Relaxed structures from a DFT study of CH3CH adsorbed on Si-terminated TiSi(210) (axes b < c < a)

They can include metastable forms and reference structures, such as a clean host or a free molecule. Learned potentials proposed many of the starting structures, and made any amorphous part.

A slab (C2H4Si32Ti32), relaxed in rev-vdW-DF2 with the first 36 atoms held:
70
Lattice="10.9641 0 0 -4.5495 8.8918 0 0 0 25" pbc="T T F"
Si -0.157 1.901 6
Si 4.657 3.206 6
Si -2.432 6.347 6
Si 2.382 7.652 6
Ti 2.087 3.151 6.142
Ti 6.984 4.295 6.142
Ti -0.188 7.597 6.142
Ti 4.709 8.741 6.142
Ti 1.447 0.019 6.636
Ti 6.344 1.162 6.636
Ti -0.828 4.465 6.636
Ti 4.069 5.608 6.636
Si 3.774 1.107 6.778
Si 8.588 2.413 6.778
Si 1.499 5.553 6.778
Si 6.313 6.859 6.778
Si 8.401 0.67 8.426
Si 2.251 1.975 8.426
Si 6.126 5.116 8.426
Si -0.024 6.421 8.426
Ti -0.319 1.92 8.568
Ti 4.578 3.064 8.568
Ti -2.594 6.366 8.568
Ti 2.303 7.51 8.568
Ti 7.73 3.234 9.062
Ti 1.663 4.377 9.062
Ti 5.455 7.68 9.062
Ti -0.612 8.823 9.062
Si 6.182 1.181 9.204
Si -0.907 4.322 9.204
Si 3.907 5.627 9.204
Si -3.182 8.768 9.204
Si -0.155 0.744 10.852
Si 3.72 3.885 10.852
Si -2.43 5.19 10.852
Si 1.445 8.331 10.852
Ti 8.229 0.695 11.036
Ti 2.17 1.825 11.045
Ti 5.96 5.153 11.031
Ti -0.101 6.265 11.031
Ti 5.318 1.992 11.506
Ti -0.749 3.135 11.505
Ti 3.051 6.444 11.513
Ti -3.035 7.583 11.524
Si 7.62 3.139 11.609
Si 1.516 4.346 11.624
Si 5.342 7.588 11.645
Si -0.762 8.79 11.626
Ti -0.252 0.67 13.346
Ti 3.573 3.909 13.352
Si 6.134 3.87 13.424
Ti -2.57 5.107 13.385
Ti 1.327 8.356 13.352
Si 1.287 2.74 13.529
Si -0.957 7.188 13.475
Si 3.898 8.364 13.533
Ti 2.969 0.879 13.764
Ti 7.864 1.905 13.753
Ti 0.656 5.287 13.759
Ti 5.644 6.34 13.824
Si 5.257 1.824 14.202
Si -0.967 3.223 14.18
Si 2.953 6.278 14.176
Si -3.176 7.824 14.277
C 7.391 6.19 15.149
H -2.691 5.56 15.449
H 5.251 6.337 15.824
C 6.313 6.133 16.204
H 6.245 5.138 16.668
H 6.423 6.904 16.983

A slab (C2H4Si32Ti32), relaxed in rev-vdW-DF2 with the first 36 atoms held:
70
Lattice="10.9641 0 0 -4.5495 8.8918 0 0 0 25" pbc="T T F"
Si -0.157 1.901 6
Si 4.657 3.206 6
Si -2.432 6.347 6
Si 2.382 7.652 6
Ti 2.087 3.151 6.142
Ti 6.984 4.295 6.142
Ti -0.188 7.597 6.142
Ti 4.709 8.741 6.142
Ti 1.447 0.019 6.636
Ti 6.344 1.162 6.636
Ti -0.828 4.465 6.636
Ti 4.069 5.608 6.636
Si 3.774 1.107 6.778
Si 8.588 2.413 6.778
Si 1.499 5.553 6.778
Si 6.313 6.859 6.778
Si 8.401 0.67 8.426
Si 2.251 1.975 8.426
Si 6.126 5.116 8.426
Si -0.024 6.421 8.426
Ti -0.319 1.92 8.568
Ti 4.578 3.064 8.568
Ti -2.594 6.366 8.568
Ti 2.303 7.51 8.568
Ti 7.73 3.234 9.062
Ti 1.663 4.377 9.062
Ti 5.455 7.68 9.062
Ti -0.612 8.823 9.062
Si 6.182 1.181 9.204
Si -0.907 4.322 9.204
Si 3.907 5.627 9.204
Si -3.182 8.768 9.204
Si -0.155 0.744 10.852
Si 3.72 3.885 10.852
Si -2.43 5.19 10.852
Si 1.445 8.331 10.852
Ti 8.226 0.697 11.032
Ti 2.174 1.823 11.045
Ti 5.96 5.153 11.034
Ti -0.102 6.265 11.04
Ti 5.316 1.988 11.507
Ti -0.744 3.13 11.498
Ti 3.047 6.444 11.512
Ti -3.04 7.579 11.527
Si 7.62 3.139 11.61
Si 1.519 4.345 11.622
Si 5.334 7.593 11.625
Si -0.763 8.783 11.633
Ti -0.25 0.678 13.33
Ti 3.582 3.907 13.354
Si 6.14 3.862 13.43
Ti -2.571 5.11 13.399
Ti 1.324 8.348 13.356
Si 1.298 2.738 13.527
Si -0.961 7.177 13.508
Si 3.903 8.362 13.522
Ti 2.966 0.869 13.775
Ti 7.867 1.904 13.753
Ti 0.678 5.287 13.763
Ti 5.662 6.34 13.767
Si 5.261 1.816 14.202
Si -0.954 3.218 14.164
Si 2.995 6.27 14.193
Si -3.19 7.811 14.258
C 7.293 6.211 15.208
H 6.236 6.199 15.63
H -1.759 5.674 16.128
C -2.828 5.72 16.379
H 7.818 4.713 16.699
H -2.931 6.401 17.243

A slab (C2H4Si32Ti32), relaxed in rev-vdW-DF2 with the first 36 atoms held:
70
Lattice="10.9641 0 0 -4.5495 8.8918 0 0 0 25" pbc="T T F"
Si -0.157 1.901 6
Si 4.657 3.206 6
Si -2.432 6.347 6
Si 2.382 7.652 6
Ti 2.087 3.151 6.142
Ti 6.984 4.295 6.142
Ti -0.188 7.597 6.142
Ti 4.709 8.741 6.142
Ti 1.447 0.019 6.636
Ti 6.344 1.162 6.636
Ti -0.828 4.465 6.636
Ti 4.069 5.608 6.636
Si 3.774 1.107 6.778
Si 8.588 2.413 6.778
Si 1.499 5.553 6.778
Si 6.313 6.859 6.778
Si 8.401 0.67 8.426
Si 2.251 1.975 8.426
Si 6.126 5.116 8.426
Si -0.024 6.421 8.426
Ti -0.319 1.92 8.568
Ti 4.578 3.064 8.568
Ti -2.594 6.366 8.568
Ti 2.303 7.51 8.568
Ti 7.73 3.234 9.062
Ti 1.663 4.377 9.062
Ti 5.455 7.68 9.062
Ti -0.612 8.823 9.062
Si 6.182 1.181 9.204
Si -0.907 4.322 9.204
Si 3.907 5.627 9.204
Si -3.182 8.768 9.204
Si -0.155 0.744 10.852
Si 3.72 3.885 10.852
Si -2.43 5.19 10.852
Si 1.445 8.331 10.852
Ti 8.235 0.693 11.041
Ti 2.167 1.822 11.047
Ti 5.958 5.136 11.031
Ti -0.107 6.263 11.035
Ti 5.322 1.998 11.511
Ti -0.742 3.153 11.52
Ti 3.037 6.443 11.515
Ti -3.022 7.583 11.498
Si 7.625 3.134 11.619
Si 1.524 4.346 11.644
Si 5.348 7.571 11.617
Si -0.754 8.803 11.61
Ti 1.335 8.368 13.347
Ti -0.167 0.563 13.358
Ti 3.626 3.893 13.353
Ti -2.391 5.053 13.377
Si 1.346 2.703 13.502
Si 6.215 3.909 13.518
Si -0.952 7.217 13.451
Si 3.924 8.334 13.524
Ti 7.819 1.842 13.726
Ti 2.941 0.812 13.774
Ti 0.599 5.255 13.821
Ti 5.597 6.336 13.76
Si 5.233 1.828 14.195
Si -0.922 2.958 14.217
Si 2.976 6.251 14.168
Si -3.178 7.597 14.184
C -1.003 4.598 15.163
H -2.042 4.868 15.486
H 1.047 5.212 15.828
C -0.007 5.013 16.22
H -0.306 5.941 16.73
H 0.182 4.224 16.966

A slab (C2H4Si32Ti32), relaxed in rev-vdW-DF2 with the first 36 atoms held:
70
Lattice="10.9641 0 0 -4.5495 8.8918 0 0 0 25" pbc="T T F"
Si -0.157 1.901 6
Si 4.657 3.206 6
Si -2.432 6.347 6
Si 2.382 7.652 6
Ti 2.087 3.151 6.142
Ti 6.984 4.295 6.142
Ti -0.188 7.597 6.142
Ti 4.709 8.741 6.142
Ti 1.447 0.019 6.636
Ti 6.344 1.162 6.636
Ti -0.828 4.465 6.636
Ti 4.069 5.608 6.636
Si 3.774 1.107 6.778
Si 8.588 2.413 6.778
Si 1.499 5.553 6.778
Si 6.313 6.859 6.778
Si 8.401 0.67 8.426
Si 2.251 1.975 8.426
Si 6.126 5.116 8.426
Si -0.024 6.421 8.426
Ti -0.319 1.92 8.568
Ti 4.578 3.064 8.568
Ti -2.594 6.366 8.568
Ti 2.303 7.51 8.568
Ti 7.73 3.234 9.062
Ti 1.663 4.377 9.062
Ti 5.455 7.68 9.062
Ti -0.612 8.823 9.062
Si 6.182 1.181 9.204
Si -0.907 4.322 9.204
Si 3.907 5.627 9.204
Si -3.182 8.768 9.204
Si -0.155 0.744 10.852
Si 3.72 3.885 10.852
Si -2.43 5.19 10.852
Si 1.445 8.331 10.852
Ti 8.219 0.688 11.042
Ti 2.176 1.823 11.043
Ti 5.951 5.143 11.036
Ti -0.1 6.264 11.031
Ti 5.329 1.995 11.525
Ti -0.756 3.141 11.51
Ti 3.039 6.441 11.488
Ti -3.02 7.593 11.51
Si 7.623 3.138 11.615
Si 1.512 4.342 11.614
Si 5.352 7.574 11.609
Si -0.748 8.795 11.621
Ti -0.201 0.624 13.352
Ti 3.563 3.965 13.351
Si 6.173 3.957 13.448
Ti -2.487 5.088 13.353
Si 1.288 2.742 13.532
Si -0.967 7.185 13.496
Si 3.946 8.329 13.453
Ti 1.339 8.452 13.45
Ti 2.87 0.815 13.73
Ti 0.644 5.262 13.745
Ti 7.822 1.863 13.751
Ti 5.587 6.351 13.77
Si 5.075 1.97 14.23
Si -0.969 3.179 14.183
Si 2.954 6.297 14.161
Si -3.216 7.62 14.192
C 6.428 1.038 15.197
H 7.267 1.623 15.681
H 0.853 8.041 15.665
C 1.431 8.859 16.168
H 2.288 8.375 16.66
H 5.287 0.357 16.934
